Relaxed crystal structures

Ca2SnGe3O9 (P-1), relaxed in r2SCAN:
{"group": "P-1", "cell": {"a": 6.988, "b": 9.842, "c": 6.986, "alpha": 66.7, "beta": 102.98, "gamma": 98.93}, "sites": [["Ca", "2i", 0.2803, 0.5204, 0.7743], ["Ca", "2i", 0.4839, 0.8235, 0.9445], ["Sn", "2i", 0.1221, 0.8415, 0.2283], ["Ge", "2i", 0.0681, 0.2257, 0.1791], ["Ge", "2i", 0.2456, 0.4933, 0.2955], ["Ge", "2i", 0.4264, 0.1938, 0.5216], ["O", "2i", 0.2073, 0.271, 0.9815], ["O", "2i", 0.8448, 0.1547, 0.0755], ["O", "2i", 0.0279, 0.3882, 0.2196], ["O", "2i", 0.3892, 0.5618, 0.1023], ["O", "2i", 0.1654, 0.6135, 0.3826], ["O", "2i", 0.366, 0.3607, 0.535], ["O", "2i", 0.5859, 0.2361, 0.3477], ["O", "2i", 0.5431, 0.0926, 0.7779], ["O", "2i", 0.1982, 0.1123, 0.4274]]}

Ca2Ge4O9 (P-1), relaxed in r2SCAN:
{"group": "P-1", "cell": {"a": 7.006, "b": 9.656, "c": 7.004, "alpha": 66.61, "beta": 103.53, "gamma": 99.32}, "sites": [["Ca", "2i", 0.2781, 0.5185, 0.7698], ["Ca", "2i", 0.4879, 0.8248, 0.9377], ["Ge", "2i", 0.1492, 0.8432, 0.2068], ["Ge", "2i", 0.0691, 0.2215, 0.181], ["Ge", "2i", 0.2438, 0.4986, 0.2855], ["Ge", "2i", 0.4238, 0.1971, 0.5224], ["O", "2i", 0.2116, 0.2697, 0.99], ["O", "2i", 0.8421, 0.153, 0.0711], ["O", "2i", 0.0254, 0.3885, 0.2171], ["O", "2i", 0.3901, 0.5636, 0.0975], ["O", "2i", 0.166, 0.6298, 0.3597], ["O", "2i", 0.3609, 0.3674, 0.5322], ["O", "2i", 0.5801, 0.2375, 0.3491], ["O", "2i", 0.5468, 0.0995, 0.7806], ["O", "2i", 0.1959, 0.109, 0.4344]]}

Ca7Ge9O24 (P1), relaxed in r2SCAN:
{"group": "P1", "cell": {"a": 10.741, "b": 10.808, "c": 10.807, "alpha": 109.1, "beta": 108.46, "gamma": 110}, "sites": [["Ca", "1a", 0.751, 0.13, 0.369], ["Ca", "1a", 0.6263, 0.25, 0.8745], ["Ca", "1a", 0.8787, 0.746, 0.621], ["Ca", "1a", 0.7567, 0.6328, 0.8794], ["Ca", "1a", 0.2545, 0.8689, 0.6256], ["Ca", "1a", 0.3864, 0.7478, 0.1154], ["Ca", "1a", 0.1257, 0.2484, 0.3679], ["Ca", "1a", 0.8687, 0.6212, 0.2393], ["Ca", "1a", 0.374, 0.128, 0.2445], ["Ca", "1a", 0.12, 0.3731, 0.7372], ["Ca", "1a", 0.6353, 0.8805, 0.7615], ["Ca", "1a", 0.0058, 0.5029, 0.4967], ["Ca", "1a", 0.5043, 0.0066, 0.0006], ["Ca", "1a", 0.5107, 0.5072, 0.5108], ["Ge", "1a", 0.3313, 0.4315, 0.1717], ["Ge", "1a", 0.465, 0.4631, -0.0415], ["Ge", "1a", 0.0056, 0.0066, -0.0023], ["Ge", "1a", 0.5029, 0.0054, 0.4994], ["Ge", "1a", 0.0055, 0.5015, -0.0051], ["Ge", "1a", -0.0016, -0.0031, 0.4928], ["Ge", "1a", 0.6357, 0.3765, 0.2503], ["Ge", "1a", 0.3805, 0.6237, 0.747], ["Ge", "1a", 0.1264, 0.8751, 0.2448], ["Ge", "1a", 0.8767, 0.1287, 0.7478], ["Ge", "1a", 0.7724, 0.883, 0.1371], ["Ge", "1a", 0.2485, 0.6383, 0.3494], ["Ge", "1a", 0.1214, 0.7606, 0.8861], ["Ge", "1a", 0.3635, 0.225, 0.6042], ["Ge", "1a", 0.2274, 0.1125, 0.8496], ["Ge", "1a", 0.7621, 0.3731, 0.6415], ["Ge", "1a", 0.8897, 0.2467, 0.11], ["Ge", "1a", 0.6404, 0.786, 0.4048], ["O", "1a", 0.7444, 0.7052, 0.0968], ["O", "1a", 0.1107, 0.6388, 0.3988], ["O", "1a", 0.3022, 0.893, 0.0342], ["O", "1a", 0.3658, 0.2691, 0.4642], ["O", "1a", 0.2608, 0.2856, 0.8593], ["O", "1a", 0.8965, 0.3604, 0.5897], ["O", "1a", 0.7077, 0.1102, 0.9654], ["O", "1a", 0.6515, 0.7478, 0.5501], ["O", "1a", 0.8204, 0.9049, 0.9956], ["O", "1a", 0.4059, 0.8225, 0.4971], ["O", "1a", 0.0983, 0.5947, 0.9042], ["O", "1a", 0.1734, 0.1768, 0.5647], ["O", "1a", 0.187, 0.0903, -0.0088], ["O", "1a", 0.6012, 0.1879, 0.5026], ["O", "1a", 0.9119, 0.4077, 0.0829], ["O", "1a", 0.819, 0.8176, 0.4138], ["O", "1a", 0.9135, 0.0284, 0.3289], ["O", "1a", 0.2009, 0.6001, 0.1617], ["O", "1a", 0.9752, 0.8089, 0.8856], ["O", "1a", 0.4186, 0.0869, 0.6122], ["O", "1a", 0.0847, 0.9676, 0.6572], ["O", "1a", 0.8056, 0.4217, 0.8335], ["O", "1a", 0.0317, 0.1937, 0.1137], ["O", "1a", 0.5893, 0.925, 0.3892], ["O", "1a", 0.6197, 0.91, 0.1279], ["O", "1a", 0.3011, 0.5008, 0.3528], ["O", "1a", 0.0951, 0.7239, 0.708], ["O", "1a", 0.4973, 0.3762, 0.7874], ["O", "1a", 0.3798, 0.0853, 0.8599], ["O", "1a", 0.7295, 0.5177, 0.6353], ["O", "1a", 0.914, 0.283, 0.2878], ["O", "1a", 0.4889, 0.6317, 0.2362], ["O", "1a", 0.6453, 0.3858, 0.0963], ["O", "1a", 0.8049, 0.5371, 0.3993], ["O", "1a", 0.5983, 0.2002, 0.2367], ["O", "1a", 0.4782, 0.381, 0.2739], ["O", "1a", 0.368, 0.5816, 0.8909], ["O", "1a", 0.2096, 0.4692, 0.5918], ["O", "1a", 0.4055, 0.8009, 0.7714], ["O", "1a", 0.5443, 0.6376, 0.7389], ["O", "1a", 0.9969, 0.6849, 0.0995], ["O", "1a", 0.0733, 0.8842, 0.3867], ["O", "1a", 0.3234, 0.9341, 0.3144], ["O", "1a", 0.1149, 0.0084, 0.1847], ["O", "1a", 0.0024, 0.3214, 0.8789], ["O", "1a", 0.9229, 0.1097, 0.6001], ["O", "1a", 0.6814, 0.0754, 0.6862], ["O", "1a", 0.8952, 1.0019, 0.8138]]}

Ca15Ge17O48 (P1), relaxed in r2SCAN:
{"group": "P1", "cell": {"a": 10.761, "b": 10.826, "c": 10.795, "alpha": 109.24, "beta": 108.78, "gamma": 110.05}, "sites": [["Ca", "1a", 0.751, 0.13, 0.369], ["Ca", "1a", 0.6234, 0.2509, 0.8751], ["Ca", "1a", 0.8771, 0.7466, 0.6204], ["Ca", "1a", 0.7525, 0.6278, 0.8748], ["Ca", "1a", 0.2534, 0.8727, 0.6262], ["Ca", "1a", 0.3789, 0.7512, 0.1173], ["Ca", "1a", 0.1254, 0.2476, 0.3716], ["Ca", "1a", 0.8757, 0.6244, 0.2459], ["Ca", "1a", 0.3736, 0.127, 0.2436], ["Ca", "1a", 0.1293, 0.3759, 0.746], ["Ca", "1a", 0.6302, 0.8783, 0.7541], ["Ca", "1a", 0.0056, 0.5017, 0.4994], ["Ca", "1a", 0.5012, 0.0024, -0.0026], ["Ca", "1a", 0.5076, 0.5042, 0.5117], ["Ge", "1a", 0.3149, 0.4194, 0.1676], ["Ca", "1a", 0.4972, 0.4973, -0.0085], ["Ge", "1a", 0.0043, 0.0045, -0.0023], ["Ge", "1a", 0.5028, 0.0033, 0.4985], ["Ge", "1a", 0.0025, 0.4999, -0.0049], ["Ge", "1a", 0.0016, -0.0007, 0.4967], ["Ge", "1a", 0.6314, 0.3792, 0.2493], ["Ge", "1a", 0.3788, 0.6283, 0.7492], ["Ge", "1a", 0.1266, 0.8753, 0.2458], ["Ge", "1a", 0.8776, 0.1282, 0.7477], ["Ge", "1a", 0.7717, 0.8834, 0.137], ["Ge", "1a", 0.2466, 0.6378, 0.3526], ["Ge", "1a", 0.1186, 0.7598, 0.8858], ["Ge", "1a", 0.3702, 0.2288, 0.6077], ["Ge", "1a", 0.2295, 0.1175, 0.8549], ["Ge", "1a", 0.7619, 0.3709, 0.6407], ["Ge", "1a", 0.8879, 0.2446, 0.1099], ["Ge", "1a", 0.6367, 0.7774, 0.3934], ["O", "1a", 0.7349, 0.7011, 0.0942], ["O", "1a", 0.1089, 0.6387, 0.401], ["O", "1a", 0.3007, 0.8949, 0.0338], ["O", "1a", 0.3628, 0.2647, 0.4605], ["O", "1a", 0.2641, 0.2928, 0.8795], ["O", "1a", 0.8983, 0.3598, 0.5926], ["O", "1a", 0.7047, 0.1088, 0.9639], ["O", "1a", 0.6444, 0.7395, 0.5384], ["O", "1a", 0.8195, 0.9026, 0.9961], ["O", "1a", 0.406, 0.822, 0.4979], ["O", "1a", 0.0967, 0.597, 0.9085], ["O", "1a", 0.1795, 0.1798, 0.5729], ["O", "1a", 0.1858, 0.0885, -0.0061], ["O", "1a", 0.601, 0.1837, 0.498], ["O", "1a", 0.908, 0.4063, 0.0841], ["O", "1a", 0.8199, 0.8166, 0.4122], ["O", "1a", 0.9156, 0.0275, 0.33], ["O", "1a", 0.1989, 0.5977, 0.1639], ["O", "1a", 0.9716, 0.8064, 0.8843], ["O", "1a", 0.4187, 0.0846, 0.61], ["O", "1a", 0.0849, 0.9691, 0.6601], ["O", "1a", 0.8053, 0.4196, 0.8331], ["O", "1a", 0.0302, 0.1923, 0.1141], ["O", "1a", 0.5842, 0.9167, 0.3837], ["O", "1a", 0.6215, 0.9128, 0.13], ["O", "1a", 0.2994, 0.5013, 0.3565], ["O", "1a", 0.0927, 0.7235, 0.7077], ["O", "1a", 0.513, 0.3794, 0.784], ["O", "1a", 0.3808, 0.0882, 0.8631], ["O", "1a", 0.7277, 0.514, 0.6325], ["O", "1a", 0.9131, 0.2812, 0.2883], ["O", "1a", 0.4914, 0.6203, 0.2156], ["O", "1a", 0.634, 0.402, 0.0969], ["O", "1a", 0.8048, 0.5364, 0.3987], ["O", "1a", 0.5983, 0.2031, 0.2319], ["O", "1a", 0.4727, 0.3789, 0.2722], ["O", "1a", 0.3661, 0.6015, 0.8977], ["O", "1a", 0.209, 0.4682, 0.5931], ["O", "1a", 0.4031, 0.8027, 0.7646], ["O", "1a", 0.5424, 0.6402, 0.74], ["O", "1a", 0.9937, 0.6836, 0.1014], ["O", "1a", 0.0755, 0.8857, 0.3891], ["O", "1a", 0.3222, 0.9299, 0.3112], ["O", "1a", 0.1138, 0.0068, 0.185], ["O", "1a", 0.0022, 0.3215, 0.8819], ["O", "1a", 0.9244, 0.1103, 0.6007], ["O", "1a", 0.6821, 0.0746, 0.684], ["O", "1a", 0.8923, 0.9991, 0.8119]]}

Ca14SnGe17O48 (P1), relaxed in r2SCAN:
{"group": "P1", "cell": {"a": 10.771, "b": 10.831, "c": 10.816, "alpha": 108.89, "beta": 108.67, "gamma": 110.17}, "sites": [["Ca", "1a", 0.751, 0.13, 0.369], ["Ca", "1a", 0.6253, 0.2506, 0.8742], ["Ca", "1a", 0.8758, 0.7451, 0.618], ["Ca", "1a", 0.7536, 0.6322, 0.8762], ["Ca", "1a", 0.2533, 0.8697, 0.6255], ["Ca", "1a", 0.3855, 0.7501, 0.1156], ["Ca", "1a", 0.126, 0.2526, 0.3698], ["Ca", "1a", 0.8661, 0.6223, 0.2394], ["Ca", "1a", 0.3769, 0.1282, 0.2472], ["Ca", "1a", 0.1191, 0.3736, 0.7371], ["Ca", "1a", 0.6318, 0.8795, 0.7573], ["Ca", "1a", 0.0036, 0.5034, 0.4962], ["Ca", "1a", 0.5035, 0.0061, -0.0004], ["Ca", "1a", 0.508, 0.5073, 0.5058], ["Sn", "1a", 0.3026, 0.4131, 0.1489], ["Ge", "1a", 0.4692, 0.4673, -0.0414], ["Ge", "1a", 0.0033, 0.005, -0.004], ["Ge", "1a", 0.5016, 0.006, 0.4992], ["Ge", "1a", 0.0029, 0.5028, -0.0057], ["Ge", "1a", -0.0027, -0.0026, 0.4909], ["Ge", "1a", 0.6343, 0.3744, 0.2494], ["Ge", "1a", 0.3788, 0.6233, 0.7456], ["Ge", "1a", 0.1245, 0.8753, 0.2434], ["Ge", "1a", 0.875, 0.1288, 0.7461], ["Ge", "1a", 0.7709, 0.8831, 0.1356], ["Ge", "1a", 0.2451, 0.6401, 0.3532], ["Ge", "1a", 0.1198, 0.7614, 0.8856], ["Ge", "1a", 0.3628, 0.2258, 0.6033], ["Ge", "1a", 0.2259, 0.1105, 0.8461], ["Ge", "1a", 0.7598, 0.3736, 0.6399], ["Ge", "1a", 0.8877, 0.2462, 0.1089], ["Ge", "1a", 0.6379, 0.786, 0.4003], ["O", "1a", 0.742, 0.7049, 0.0941], ["O", "1a", 0.1063, 0.6427, 0.3993], ["O", "1a", 0.301, 0.8945, 0.0334], ["O", "1a", 0.3642, 0.2699, 0.4633], ["O", "1a", 0.2607, 0.2845, 0.858], ["O", "1a", 0.8946, 0.361, 0.5898], ["O", "1a", 0.706, 0.1093, 0.9637], ["O", "1a", 0.649, 0.7479, 0.546], ["O", "1a", 0.8185, 0.9042, 0.9938], ["O", "1a", 0.4045, 0.8242, 0.499], ["O", "1a", 0.0986, 0.5968, 0.9062], ["O", "1a", 0.1729, 0.1775, 0.5645], ["O", "1a", 0.1844, 0.0905, -0.0118], ["O", "1a", 0.5984, 0.1884, 0.5012], ["O", "1a", 0.9103, 0.4068, 0.0813], ["O", "1a", 0.8181, 0.8192, 0.4124], ["O", "1a", 0.9128, 0.0291, 0.3273], ["O", "1a", 0.1993, 0.6001, 0.1643], ["O", "1a", 0.9731, 0.8086, 0.8838], ["O", "1a", 0.4175, 0.088, 0.6117], ["O", "1a", 0.0829, 0.9666, 0.6545], ["O", "1a", 0.8042, 0.4226, 0.8323], ["O", "1a", 0.0299, 0.193, 0.1125], ["O", "1a", 0.5877, 0.9272, 0.3896], ["O", "1a", 0.619, 0.9101, 0.1271], ["O", "1a", 0.2906, 0.5008, 0.3609], ["O", "1a", 0.0929, 0.7242, 0.7075], ["O", "1a", 0.4978, 0.3774, 0.7864], ["O", "1a", 0.3786, 0.0844, 0.8587], ["O", "1a", 0.7271, 0.5177, 0.6336], ["O", "1a", 0.914, 0.2842, 0.2872], ["O", "1a", 0.49, 0.6356, 0.2298], ["O", "1a", 0.6444, 0.3848, 0.0958], ["O", "1a", 0.8033, 0.5368, 0.3983], ["O", "1a", 0.6001, 0.1984, 0.2355], ["O", "1a", 0.4776, 0.3745, 0.2731], ["O", "1a", 0.3693, 0.5822, 0.8913], ["O", "1a", 0.2055, 0.4689, 0.5936], ["O", "1a", 0.4036, 0.8001, 0.7704], ["O", "1a", 0.541, 0.6364, 0.7348], ["O", "1a", 0.9948, 0.6845, 0.0987], ["O", "1a", 0.0713, 0.8854, 0.3846], ["O", "1a", 0.3211, 0.9331, 0.3137], ["O", "1a", 0.1145, 0.0082, 0.1823], ["O", "1a", 0.0007, 0.322, 0.878], ["O", "1a", 0.9225, 0.1106, 0.5996], ["O", "1a", 0.6803, 0.0768, 0.6856], ["O", "1a", 0.8928, 1.0021, 0.8125]]}

Ca14PbGe17O48 (P1), relaxed in r2SCAN:
{"group": "P1", "cell": {"a": 10.808, "b": 10.854, "c": 10.817, "alpha": 108.86, "beta": 109.09, "gamma": 110.31}, "sites": [["Ca", "1a", 0.751, 0.13, 0.369], ["Ca", "1a", 0.6189, 0.2547, 0.8744], ["Ca", "1a", 0.8703, 0.7407, 0.6131], ["Ca", "1a", 0.7408, 0.6196, 0.8642], ["Ca", "1a", 0.2522, 0.8713, 0.6227], ["Ca", "1a", 0.3768, 0.7566, 0.1191], ["Ca", "1a", 0.1271, 0.2568, 0.3729], ["Ca", "1a", 0.8732, 0.6213, 0.2448], ["Ca", "1a", 0.3771, 0.1275, 0.2451], ["Ca", "1a", 0.1266, 0.3735, 0.7429], ["Ca", "1a", 0.6231, 0.8755, 0.7438], ["Ca", "1a", 0.0045, 0.5024, 0.4984], ["Ca", "1a", 0.5007, 0.0041, -0.0045], ["Ca", "1a", 0.5003, 0.5013, 0.4951], ["Pb", "1a", 0.2665, 0.38, 0.1185], ["Ge", "1a", 0.5073, 0.5244, 0.0044], ["Ge", "1a", -0.0017, -0.0025, -0.007], ["Ge", "1a", 0.5, 0.0032, 0.4967], ["Ge", "1a", -0.0005, 0.5018, -0.0063], ["Ge", "1a", 0.0001, -0.0021, 0.4909], ["Ge", "1a", 0.6337, 0.3737, 0.2484], ["Ge", "1a", 0.3802, 0.626, 0.7469], ["Ge", "1a", 0.1235, 0.874, 0.2414], ["Ge", "1a", 0.8753, 0.1263, 0.7433], ["Ge", "1a", 0.7672, 0.8843, 0.1331], ["Ge", "1a", 0.2417, 0.6351, 0.3553], ["Ge", "1a", 0.1157, 0.7594, 0.8831], ["Ge", "1a", 0.3687, 0.2293, 0.603], ["Ge", "1a", 0.2205, 0.1057, 0.8435], ["Ge", "1a", 0.7577, 0.3705, 0.6366], ["Ge", "1a", 0.8831, 0.2433, 0.106], ["Ge", "1a", 0.6361, 0.781, 0.3854], ["O", "1a", 0.7177, 0.6949, 0.0839], ["O", "1a", 0.1036, 0.6436, 0.3999], ["O", "1a", 0.298, 0.8966, 0.0299], ["O", "1a", 0.3574, 0.2632, 0.4542], ["O", "1a", 0.2369, 0.2757, 0.8687], ["O", "1a", 0.8957, 0.3603, 0.5922], ["O", "1a", 0.7015, 0.1064, 0.958], ["O", "1a", 0.6389, 0.7378, 0.5265], ["O", "1a", 0.8143, 0.8966, 0.9911], ["O", "1a", 0.4034, 0.8221, 0.4978], ["O", "1a", 0.0999, 0.5994, 0.9109], ["O", "1a", 0.178, 0.179, 0.5709], ["O", "1a", 0.1802, 0.0876, -0.0106], ["O", "1a", 0.5964, 0.1839, 0.4958], ["O", "1a", 0.9088, 0.4059, 0.0815], ["O", "1a", 0.8188, 0.8176, 0.4058], ["O", "1a", 0.914, 0.0269, 0.3243], ["O", "1a", 0.1972, 0.5978, 0.166], ["O", "1a", 0.9669, 0.8028, 0.8793], ["O", "1a", 0.4153, 0.0839, 0.6063], ["O", "1a", 0.079, 0.9603, 0.6503], ["O", "1a", 0.8047, 0.4205, 0.8301], ["O", "1a", 0.0243, 0.1879, 0.1076], ["O", "1a", 0.5815, 0.9205, 0.3823], ["O", "1a", 0.6193, 0.9143, 0.1278], ["O", "1a", 0.2788, 0.4968, 0.3726], ["O", "1a", 0.0892, 0.7228, 0.7057], ["O", "1a", 0.5128, 0.3813, 0.7775], ["O", "1a", 0.376, 0.0857, 0.8581], ["O", "1a", 0.7219, 0.512, 0.6274], ["O", "1a", 0.9125, 0.282, 0.2854], ["O", "1a", 0.5003, 0.6364, 0.2011], ["O", "1a", 0.6476, 0.3934, 0.0992], ["O", "1a", 0.8051, 0.5357, 0.3995], ["O", "1a", 0.6016, 0.1974, 0.2322], ["O", "1a", 0.4764, 0.3695, 0.2674], ["O", "1a", 0.3813, 0.6016, 0.9039], ["O", "1a", 0.2042, 0.4676, 0.6015], ["O", "1a", 0.4008, 0.7996, 0.7651], ["O", "1a", 0.5377, 0.6369, 0.7279], ["O", "1a", 0.9885, 0.682, 0.0975], ["O", "1a", 0.0715, 0.8856, 0.3827], ["O", "1a", 0.3185, 0.9275, 0.3074], ["O", "1a", 0.1113, 0.0042, 0.1784], ["O", "1a", 0.0005, 0.3205, 0.8812], ["O", "1a", 0.9212, 0.1083, 0.5961], ["O", "1a", 0.6809, 0.0749, 0.6807], ["O", "1a", 0.8876, 0.9959, 0.8072]]}

Ca8Mg7Ge9O32 (P1), relaxed in r2SCAN:
{"group": "P1", "cell": {"a": 5.016, "b": 11.271, "c": 12.867, "alpha": 89.7, "beta": 89.84, "gamma": 89.68}, "sites": [["Ca", "1a", 0.985, 0.277, 0.125], ["Ca", "1a", 0.9778, 0.2714, 0.6232], ["Ca", "1a", 0.0068, 0.7221, 0.374], ["Ca", "1a", 0.0076, 0.7175, 0.8694], ["Ca", "1a", 0.4848, 0.2241, 0.3764], ["Ca", "1a", 0.4768, 0.2254, 0.8719], ["Ca", "1a", 0.5063, 0.7736, 0.1263], ["Ca", "1a", 0.5005, 0.7693, 0.6207], ["Mg", "1a", -0.0011, -0.0011, 0.2551], ["Mg", "1a", -0.0069, -0.003, 0.4984], ["Mg", "1a", -0.0104, -0.0071, 0.7421], ["Mg", "1a", 0.4942, 0.4976, -0.0016], ["Mg", "1a", 0.4938, 0.4989, 0.2486], ["Mg", "1a", 0.4935, 0.4967, 0.4978], ["Mg", "1a", 0.4932, 0.4965, 0.7471], ["Ge", "1a", 0.9699, -0.0015, -0.0008], ["Ge", "1a", 0.4176, 0.0857, 0.1326], ["Ge", "1a", 0.412, 0.078, 0.6226], ["Ge", "1a", 0.5735, 0.9159, 0.375], ["Ge", "1a", 0.5624, 0.911, 0.8614], ["Ge", "1a", 0.9152, 0.4184, 0.3731], ["Ge", "1a", 0.9147, 0.4177, 0.8727], ["Ge", "1a", 0.074, 0.581, 0.1233], ["Ge", "1a", 0.0711, 0.5744, 0.6221], ["O", "1a", 0.7667, 0.0758, 0.1352], ["O", "1a", 0.759, 0.0753, 0.6207], ["O", "1a", 0.2266, 0.9168, 0.376], ["O", "1a", 0.2204, 0.9022, 0.8555], ["O", "1a", 0.262, 0.4201, 0.373], ["O", "1a", 0.2617, 0.4207, 0.8724], ["O", "1a", 0.7268, 0.5791, 0.123], ["O", "1a", 0.7243, 0.5739, 0.6221], ["O", "1a", 0.2516, 0.4439, 0.124], ["O", "1a", 0.2503, 0.4372, 0.6224], ["O", "1a", 0.7366, 0.5559, 0.373], ["O", "1a", 0.7338, 0.5547, 0.8722], ["O", "1a", 0.7474, 0.0535, 0.3761], ["O", "1a", 0.7171, 0.0515, 0.8563], ["O", "1a", 0.2523, 0.9451, 0.1327], ["O", "1a", 0.2393, 0.94, 0.6204], ["O", "1a", 0.3111, 0.1729, 0.0287], ["O", "1a", 0.2523, 0.1472, 0.2411], ["O", "1a", 0.2551, 0.1463, 0.5147], ["O", "1a", 0.2511, 0.1437, 0.7308], ["O", "1a", 0.2295, 0.6489, 0.0148], ["O", "1a", 0.2292, 0.6479, 0.2315], ["O", "1a", 0.2277, 0.6426, 0.514], ["O", "1a", 0.2274, 0.6411, 0.7298], ["O", "1a", 0.7319, 0.8493, 0.2667], ["O", "1a", 0.7309, 0.8476, 0.4827], ["O", "1a", 0.735, 0.8403, 0.7599], ["O", "1a", 0.7152, 0.8549, 0.9786], ["O", "1a", 0.7584, 0.3521, 0.2653], ["O", "1a", 0.7599, 0.3508, 0.4818], ["O", "1a", 0.7594, 0.35, 0.765], ["O", "1a", 0.7635, 0.351, 0.9817]]}

Ca15Ge9O32 (P1), relaxed in r2SCAN:
{"group": "P1", "cell": {"a": 5.264, "b": 11.419, "c": 13.489, "alpha": 90.12, "beta": 90.02, "gamma": 90.01}, "sites": [["Ca", "1a", 0.993, 0.28, 0.125], ["Ca", "1a", 0.9897, 0.2786, 0.6263], ["Ca", "1a", 0.0024, 0.7194, 0.3776], ["Ca", "1a", 0.0094, 0.7183, 0.8757], ["Ca", "1a", 0.4887, 0.2184, 0.3762], ["Ca", "1a", 0.4826, 0.2255, 0.8784], ["Ca", "1a", 0.4983, 0.7803, 0.1294], ["Ca", "1a", 0.5024, 0.7791, 0.6271], ["Ca", "1a", -0.0017, -0.0054, 0.2493], ["Ca", "1a", -0.0033, -0.0006, 0.5023], ["Ca", "1a", 0.0016, 0.0016, 0.7559], ["Ca", "1a", 0.495, 0.4974, 0.0027], ["Ca", "1a", 0.4964, 0.4996, 0.2514], ["Ca", "1a", 0.4972, 0.4984, 0.5008], ["Ca", "1a", 0.4971, 0.4998, 0.7504], ["Ge", "1a", 0.9271, 1.0041, -0.0009], ["Ge", "1a", 0.4163, 0.0954, 0.1244], ["Ge", "1a", 0.4278, 0.0954, 0.6279], ["Ge", "1a", 0.5661, 0.9033, 0.3773], ["Ge", "1a", 0.5567, 0.9005, 0.8735], ["Ge", "1a", 0.927, 0.4021, 0.3757], ["Ge", "1a", 0.9265, 0.4059, 0.8757], ["Ge", "1a", 0.065, 0.5967, 0.1268], ["Ge", "1a", 0.0667, 0.5942, 0.6256], ["O", "1a", 0.7558, 0.0817, 0.1172], ["O", "1a", 0.7596, 0.0917, 0.6292], ["O", "1a", 0.2343, 0.9056, 0.3776], ["O", "1a", 0.2342, 0.8904, 0.8644], ["O", "1a", 0.2588, 0.4056, 0.3758], ["O", "1a", 0.258, 0.4101, 0.8751], ["O", "1a", 0.7332, 0.5945, 0.1259], ["O", "1a", 0.7351, 0.5925, 0.6257], ["O", "1a", 0.2055, 0.4549, 0.1276], ["O", "1a", 0.2086, 0.4523, 0.6252], ["O", "1a", 0.7854, 0.5443, 0.3762], ["O", "1a", 0.7803, 0.5471, 0.8766], ["O", "1a", 0.7108, 0.0446, 0.3758], ["O", "1a", 0.6878, 0.0457, 0.8819], ["O", "1a", 0.2894, 0.9528, 0.1287], ["O", "1a", 0.284, 0.9539, 0.6285], ["O", "1a", 0.3084, 0.1867, 0.0302], ["O", "1a", 0.2782, 0.1591, 0.2321], ["O", "1a", 0.282, 0.1624, 0.5242], ["O", "1a", 0.2809, 0.1634, 0.7313], ["O", "1a", 0.2149, 0.6627, 0.0233], ["O", "1a", 0.2119, 0.6641, 0.2304], ["O", "1a", 0.2149, 0.6623, 0.5229], ["O", "1a", 0.2145, 0.6606, 0.7293], ["O", "1a", 0.7125, 0.8334, 0.2749], ["O", "1a", 0.7125, 0.8369, 0.4814], ["O", "1a", 0.7234, 0.8355, 0.7751], ["O", "1a", 0.7177, 0.8532, 0.9847], ["O", "1a", 0.7787, 0.335, 0.2722], ["O", "1a", 0.7807, 0.3349, 0.4793], ["O", "1a", 0.78, 0.3373, 0.7726], ["O", "1a", 0.784, 0.3381, 0.9791]]}

Ca15Ge9O32 (P1), relaxed in r2SCAN:
{"group": "P1", "cell": {"a": 5.25, "b": 11.251, "c": 13.73, "alpha": 90.08, "beta": 90.32, "gamma": 89.68}, "sites": [["Ge", "1a", 0.993, 0.28, 0.125], ["Ca", "1a", 0.9818, 0.2695, 0.6498], ["Ca", "1a", -0.0048, 0.7082, 0.3977], ["Ca", "1a", 0.0009, 0.7109, 0.8991], ["Ca", "1a", 0.4761, 0.2097, 0.4067], ["Ca", "1a", 0.4858, 0.2097, 0.8984], ["Ca", "1a", 0.4934, 0.7722, 0.1529], ["Ca", "1a", 0.4984, 0.7701, 0.65], ["Ca", "1a", -0.0254, -0.0001, 0.2776], ["Ca", "1a", -0.012, -0.0149, 0.5272], ["Ca", "1a", -0.0139, -0.01, 0.7769], ["Ca", "1a", 0.5003, 0.4932, 0.0217], ["Ca", "1a", 0.4894, 0.4752, 0.2744], ["Ca", "1a", 0.485, 0.4945, 0.5247], ["Ca", "1a", 0.4955, 0.491, 0.772], ["Ca", "1a", 0.9765, 0.9865, 0.0275], ["Ge", "1a", 0.4079, 0.0855, 0.1568], ["Ge", "1a", 0.4173, 0.0848, 0.6533], ["Ge", "1a", 0.5543, 0.8923, 0.4019], ["Ge", "1a", 0.5551, 0.8912, 0.9004], ["Ge", "1a", 0.9117, 0.3938, 0.407], ["Ge", "1a", 0.9367, 0.3948, 0.8939], ["Ge", "1a", 0.0574, 0.5799, 0.1467], ["Ge", "1a", 0.0587, 0.5878, 0.6508], ["O", "1a", 0.7301, 0.0583, 0.1462], ["O", "1a", 0.7495, 0.0799, 0.6525], ["O", "1a", 0.2215, 0.8959, 0.4006], ["O", "1a", 0.2229, 0.8981, 0.9016], ["O", "1a", 0.2442, 0.4001, 0.4043], ["O", "1a", 0.2678, 0.3985, 0.8969], ["O", "1a", 0.7259, 0.5759, 0.1488], ["O", "1a", 0.7267, 0.5838, 0.6516], ["O", "1a", 0.1997, 0.4313, 0.1374], ["O", "1a", 0.2048, 0.4444, 0.6516], ["O", "1a", 0.7651, 0.538, 0.4003], ["O", "1a", 0.7837, 0.5354, 0.8983], ["O", "1a", 0.6999, 0.0348, 0.4063], ["O", "1a", 0.6969, 0.0352, 0.9016], ["O", "1a", 0.252, 0.9445, 0.1492], ["O", "1a", 0.2716, 0.9422, 0.6541], ["O", "1a", 0.2626, 0.1712, 0.0574], ["O", "1a", 0.2884, 0.1463, 0.2638], ["O", "1a", 0.2677, 0.1526, 0.552], ["O", "1a", 0.2756, 0.1538, 0.7562], ["O", "1a", 0.2047, 0.6495, 0.0466], ["O", "1a", 0.2059, 0.6417, 0.2498], ["O", "1a", 0.199, 0.6572, 0.5492], ["O", "1a", 0.206, 0.6548, 0.7537], ["O", "1a", 0.6983, 0.8252, 0.299], ["O", "1a", 0.7006, 0.8219, 0.5035], ["O", "1a", 0.7029, 0.8249, 0.7982], ["O", "1a", 0.6992, 0.8199, 1.0016], ["O", "1a", 0.7565, 0.3197, 0.3125], ["O", "1a", 0.7706, 0.3324, 0.5129], ["O", "1a", 0.7791, 0.3234, 0.7971], ["O", "1a", 0.8099, 0.3233, 0.9991]]}
